Relaxed crystal structures

LiNpO4 (P21/c), relaxed in r2SCAN:
{"group": "P2_1/c", "cell": {"a": 5.719, "b": 5.12, "c": 6.017, "beta": 117.22}, "sites": [["Li", "2a", 0, 0, 0], ["Np", "2d", 0.5, 0, 0.5], ["O", "4e", 0.1887, 0.1751, 0.3815], ["O", "4e", 0.3481, 0.6854, 0.6773]]}

CoTeO4 (P21/c), relaxed in HSE06:
{"group": "P2_1/c", "cell": {"a": 5.576, "b": 4.68, "c": 5.544, "beta": 112.45}, "sites": [["Co", "2a", 0, 0, 0], ["Te", "2d", 0.5, 0, 0.5], ["O", "4e", 0.1772, 0.1763, 0.3669], ["O", "4e", 0.3581, 0.7189, 0.6745]]}

AgNpO4 (P21/c), relaxed in r2SCAN:
{"group": "P2_1/c", "cell": {"a": 5.855, "b": 5.349, "c": 6.024, "beta": 108.16}, "sites": [["Ag", "2a", 0, 0, 0], ["Np", "2d", 0.5, 0, 0.5], ["O", "4e", 0.209, 0.1603, 0.4342], ["O", "4e", 0.3695, 0.6977, 0.7081]]}

ZnTeO4 (P21/c), relaxed in r2SCAN:
{"group": "P2_1/c", "cell": {"a": 5.633, "b": 4.71, "c": 5.559, "beta": 113.22}, "sites": [["Zn", "2a", 0, 0, 0], ["Te", "2d", 0.5, 0, 0.5], ["O", "4e", 0.1776, 0.1764, 0.3624], ["O", "4e", 0.3566, 0.7233, 0.6738]]}
